Relaxed surfaces of Cd2AlLiTe4 (Pmn21)

Miller indices refer to the conventional cell with roughly a = 9.0 Å, b = 7.6 Å, c = 7.2 Å. A slab's termination, or an adsorbate's site, needn't be the most stable one. Unless it was free, the lattice is the bulk crystal's, which may come from another functional.

A (110) slab (4 Al, 8 Cd, 4 Li and 16 Te atoms), relaxed in r2SCAN+rVV10:
32
Lattice="7.2527 0 0 0 11.71 0 0 0 24.9107" pbc="T T F"
Te 0.857 11.113 6.943
Te 4.45 7.945 7.464
Li 3.423 10.462 7.498
Cd 6.977 8.857 7.999
Te 0.767 3.329 8.305
Te 4.715 0.751 8.891
Al 0.119 0.875 8.936
Cd 3.374 3.15 9.124
Te 1.104 7.408 9.947
Al 3.715 7.439 9.876
Cd 0.077 4.853 10.56
Te 4.516 5.069 10.713
Te 0.883 11.705 11.305
Cd 3.703 11.616 11.405
Te 4.665 9.007 11.773
Li 0.131 9.109 11.781
Li 3.757 4.091 13.13
Te 1.038 4.193 13.137
Cd 0.077 1.584 13.505
Te 4.509 1.496 13.605
Te 0.89 8.132 14.198
Cd 3.703 8.348 14.351
Al 0.089 5.761 15.035
Te 4.73 5.792 14.964
Cd 7.001 10.05 15.787
Al 3.745 0.616 15.975
Te 1.088 0.74 16.02
Te 4.393 9.871 16.606
Cd 3.351 4.343 16.912
Li 7.049 2.738 17.413
Te 0.823 5.256 17.446
Te 4.483 2.087 17.968

A (010) slab (4 Al, 8 Cd, 4 Li and 16 Te atoms), relaxed in r2SCAN+rVV10:
32
Lattice="7.2527 0 0 0 8.932 0 0 0 26.8963" pbc="T T F"
Te 4.315 2.307 6.716
Te 4.315 6.625 6.716
Cd 6.814 2.215 7.718
Cd 6.814 6.717 7.718
Al 3.717 4.466 8.027
Li 3.805 0 8.138
Te 1.078 4.466 8.273
Te 1.045 0 8.547
Te 4.656 4.466 10.518
Te 4.743 0 10.752
Li 0.123 4.466 10.83
Al 0.093 0 11.003
Cd 3.712 2.283 12.022
Cd 3.712 6.649 12.022
Te 0.891 2.194 12.16
Te 0.891 6.738 12.16
Te 4.517 2.272 14.736
Te 4.517 6.66 14.736
Cd 0.085 2.183 14.874
Cd 0.085 6.749 14.874
Al 3.719 4.466 15.893
Li 3.75 0 16.066
Te 1.117 4.466 16.144
Te 1.029 0 16.379
Te 4.671 4.466 18.349
Te 4.704 0 18.623
Li 0.179 4.466 18.758
Al 0.091 0 18.869
Cd 3.188 2.251 19.179
Cd 3.188 6.681 19.179
Te 0.689 2.159 20.181
Te 0.689 6.773 20.181

A (230) slab (10 Al, 20 Cd, 10 Li and 40 Te atoms), relaxed in r2SCAN+rVV10:
80
Lattice="7.2527 0 0 0 30.7798 0 0 0 25.4879" pbc="T T F"
Te 4.436 4.328 6.91
Te 4.664 27.446 6.973
Te 0.783 30.107 6.972
Te 0.866 7.54 7.106
Li 3.43 6.786 7.519
Cd 6.955 5.125 7.62
Al 7.026 27.916 7.805
Cd 3.425 29.767 7.768
Te 4.336 23.326 8.775
Te 1.094 3.231 9.149
Al 3.707 3.304 9.152
Te 0.928 26.178 9.232
Te 4.722 8.472 9.284
Te 0.79 11.087 9.275
Te 4.484 15.705 9.31
Cd 0.069 0.639 9.434
Al 0.127 8.56 9.367
Te 0.94 18.963 9.399
Cd 3.894 25.933 9.361
Te 4.505 0.804 9.512
Li 6.88 23.655 9.523
Li 3.52 18.218 9.777
Cd 6.991 16.587 9.981
Cd 3.396 10.769 10.066
Te 4.657 4.439 11.333
Li 0.135 4.521 11.324
Cd 3.733 22.558 11.344
Cd 3.713 7.081 11.542
Te 0.885 7.17 11.478
Al 3.729 14.827 11.602
Te 4.747 19.883 11.556
Al 0.127 19.981 11.639
Te 4.491 27.479 11.644
Te 1.116 14.785 11.65
Te 0.88 22.47 11.671
Cd 0.052 27.44 11.656
Te 1.024 30.125 11.728
Li 3.75 30.117 11.692
Cd 0.084 12.171 11.771
Te 4.527 12.334 12.01
Te 0.9 3.055 13.478
Cd 3.71 3.219 13.717
Te 4.742 0.605 13.838
Te 4.651 16.045 13.76
Li 0.124 16.053 13.796
Te 0.865 18.69 13.844
Cd 3.679 18.73 13.832
Te 4.506 23.699 13.817
Al 3.753 26.188 13.849
Al 0.103 0.563 13.886
Cd 0.086 8.309 13.946
Te 1.121 26.286 13.932
Te 4.511 8.22 14.01
Cd 0.106 23.611 14.144
Li 3.761 10.869 14.164
Te 1.03 10.951 14.155
Cd 7.022 4.621 15.422
Cd 3.365 29.583 15.507
Li 7.147 27.951 15.711
Te 0.879 14.586 15.975
Li 3.254 22.515 15.965
Al 3.753 6.83 16.121
Cd 3.695 14.751 16.054
Cd 0.268 20.236 16.127
Te 4.567 27.206 16.089
Te 4.416 4.302 16.213
Te 1.096 6.918 16.204
Te 0.858 30.464 16.178
Al 0.081 12.086 16.336
Te 4.72 12.159 16.339
Te 4.554 19.992 16.256
Te 0.71 22.844 16.713
Cd 7.051 16.403 17.72
Al 3.399 18.253 17.683
Cd 3.328 10.265 17.868
Li 7.056 8.604 17.969
Te 4.493 7.85 18.382
Te 4.409 16.063 18.516
Te 1.038 18.723 18.515
Te 0.809 11.062 18.578

A (100) slab (4 Al, 8 Cd, 4 Li and 16 Te atoms), relaxed in r2SCAN+rVV10 with the first 16 atoms held:
32
Lattice="7.2527 0 0 0 7.5726 0 0 0 30.0533" pbc="T T F"
Te 4.666 1.227 11.656
Al 0.003 1.303 11.656
Li 3.652 6.349 11.656
Te 0.982 6.476 11.656
Te 0.804 2.431 13.847
Cd 3.599 2.472 13.912
Te 4.431 5.142 13.931
Cd 7.225 5.101 13.866
Te 4.608 1.096 16.122
Li 0.025 1.224 16.122
Te 1.04 6.346 16.122
Al 3.63 6.269 16.122
Cd 3.599 2.472 18.332
Te 4.431 5.142 18.313
Te 0.804 2.431 18.397
Cd 7.225 5.101 18.378
Te 4.421 1.216 6.838
Te 1.044 6.018 6.814
Li 7.064 0.814 7.426
Al 3.342 6.653 7.636
Cd 3.663 2.401 9.273
Cd 0.115 5.164 9.304
Te 0.817 2.408 9.441
Te 4.504 5.122 9.351
Al -0.001 1.34 20.645
Te 4.626 1.279 20.672
Te 0.952 6.462 20.651
Li 3.706 6.292 20.818
Cd 3.397 3.099 22.391
Cd 6.771 4.847 22.423
Te 0.751 2.383 22.909
Te 4.31 5.443 23.357

A (230) slab (10 Al, 20 Cd, 10 Li and 40 Te atoms), relaxed in r2SCAN+rVV10 with the first 48 atoms held:
80
Lattice="7.2527 0 0 0 30.7798 0 0 0 27.4978" pbc="T T F"
Te 4.608 4.427 11.407
Te 0.804 7.065 11.449
Li 0.025 4.49 11.518
Cd 3.599 7.028 11.517
Al 3.63 14.749 11.516
Te 4.666 19.882 11.521
Te 0.804 22.381 11.491
Cd 3.599 22.458 11.495
Cd 7.225 12.21 11.608
Te 4.431 12.287 11.612
Te 1.04 14.786 11.582
Al 0.003 19.919 11.587
Cd 7.225 27.639 11.586
Li 3.652 30.178 11.585
Te 4.431 27.603 11.653
Te 0.982 30.24 11.696
Te 4.608 15.929 13.605
Te 0.804 18.567 13.647
Te 4.666 0.604 13.718
Te 0.804 3.103 13.689
Cd 3.599 3.18 13.692
Li 0.025 15.992 13.715
Cd 3.599 18.53 13.714
Al 3.63 26.251 13.713
Al 0.003 0.641 13.785
Cd 7.225 8.361 13.783
Li 3.652 10.9 13.782
Cd 7.225 23.712 13.806
Te 4.431 23.789 13.809
Te 1.04 26.288 13.779
Te 4.431 8.325 13.851
Te 0.982 10.962 13.893
Te 4.608 27.431 15.802
Te 0.804 30.069 15.844
Al 3.63 6.973 15.911
Te 4.666 12.106 15.916
Te 0.804 14.605 15.886
Cd 3.599 14.682 15.89
Li 0.025 27.494 15.913
Cd 3.599 30.032 15.912
Cd 7.225 4.434 16.003
Te 4.431 4.511 16.007
Te 1.04 7.01 15.977
Al 0.003 12.143 15.982
Te 4.431 19.827 16.048
Cd 7.225 19.863 15.981
Li 3.652 22.402 15.98
Te 0.982 22.464 16.091
Te 4.361 4.223 6.994
Te 0.782 7.449 7.047
Li 3.32 6.651 7.479
Cd 6.859 5.061 7.673
Te 0.636 10.994 9.14
Te 4.272 0.588 9.203
Al 3.717 3.123 9.245
Te 4.636 8.321 9.209
Te 4.357 15.758 9.245
Te 1.062 3.295 9.301
Al 0.042 8.449 9.308
Te 0.792 18.947 9.312
Li 3.369 18.226 9.704
Cd 3.263 10.634 9.757
Cd 6.843 1.042 9.856
Cd 6.896 16.536 9.888
Cd 3.27 10.356 17.61
Cd 3.217 25.85 17.642
Cd 6.889 16.257 17.74
Li 6.995 8.666 17.794
Te 4.418 7.945 18.186
Al 3.669 18.443 18.19
Te 4.689 23.597 18.197
Te 0.731 11.134 18.253
Te 1.01 18.57 18.289
Al 0.09 23.769 18.253
Te 0.645 26.304 18.295
Te 4.262 15.898 18.358
Cd 3.232 21.831 19.824
Li 6.946 20.24 20.019
Te 4.408 19.443 20.451
Te 0.735 22.668 20.504

A (100) slab (4 Al, 8 Cd, 4 Li and 16 Te atoms), relaxed in r2SCAN+rVV10:
32
Lattice="7.2527 0 0 0 7.5726 0 0 0 32.1987" pbc="T T F"
Te 0.872 2.081 6.743
Cd 0.725 4.431 7.857
Te 4.513 1.621 8.783
Al 7.055 1.365 8.998
Te 0.935 6.54 9.466
Li 3.686 6.805 9.648
Cd 3.598 2.348 11.296
Te 0.754 2.363 11.283
Cd 7.178 5.014 11.678
Te 4.376 5.093 11.652
Te 4.517 1.135 13.691
Li 7.241 1.242 13.7
Te 0.984 6.299 13.915
Al 3.598 6.267 13.851
Cd 3.578 2.499 15.962
Te 0.762 2.387 16.108
Te 4.389 5.185 16.091
Cd 7.204 5.074 16.237
Te 4.61 1.273 18.284
Al 7.224 1.306 18.348
Li 3.614 6.331 18.499
Te 0.89 6.437 18.508
Te 0.749 2.48 20.547
Cd 3.552 2.559 20.521
Te 4.381 5.21 20.916
Cd 7.224 5.225 20.903
Li 0.06 0.767 22.551
Te 4.561 1.032 22.733
Al 3.429 6.208 23.201
Te 0.887 5.952 23.416
Cd 4.352 3.142 24.341
Te 4.498 5.492 25.456

A (110) slab (6 Al, 12 Cd, 6 Li and 24 Te atoms), relaxed in r2SCAN+rVV10 with the first 22 atoms held:
48
Lattice="7.2527 0 0 0 11.71 0 0 0 30.6868" pbc="T T F"
Cd 3.599 11.588 11.467
Te 4.608 9.013 11.848
Li 0.025 9.095 11.945
Li 3.652 4.106 12.966
Te 0.982 4.188 13.063
Cd 7.225 1.613 13.443
Te 4.431 1.589 13.517
Te 0.804 8.14 14.337
Cd 3.599 8.216 14.326
Te 4.666 5.69 14.835
Al 0.003 5.74 14.893
Al 3.63 0.648 15.793
Te 1.04 0.697 15.851
Te 4.431 9.957 16.35
Cd 7.225 9.881 16.361
Te 0.804 4.798 17.17
Cd 3.599 4.775 17.243
Te 4.608 2.2 17.624
Li 0.025 2.282 17.721
Li 3.652 9.003 18.742
Te 0.982 9.085 18.839
Cd 7.225 6.51 19.219
Te 0.768 11.127 6.912
Te 4.382 8.016 7.482
Li 3.344 10.521 7.474
Cd 6.919 8.892 8.047
Te 0.698 3.327 8.266
Te 4.634 0.739 8.944
Al 0.041 0.872 8.918
Cd 3.304 3.147 9.084
Al 3.656 7.506 9.89
Te 1.039 7.482 10.028
Cd 0.03 4.893 10.489
Te 4.47 5.102 10.615
Te 0.789 11.682 11.283
Te 4.416 6.416 19.404
Te 0.843 1.286 20.072
Cd 3.657 1.494 20.198
Te 4.665 10.615 20.659
Al 0.029 10.592 20.797
Cd 6.931 3.241 21.603
Te 1.008 5.648 21.743
Al 3.667 5.515 21.768
Te 4.324 3.061 22.421
Cd 3.292 9.205 22.639
Li 6.97 7.577 23.213
Te 0.756 10.082 23.204
Te 4.394 6.97 23.775
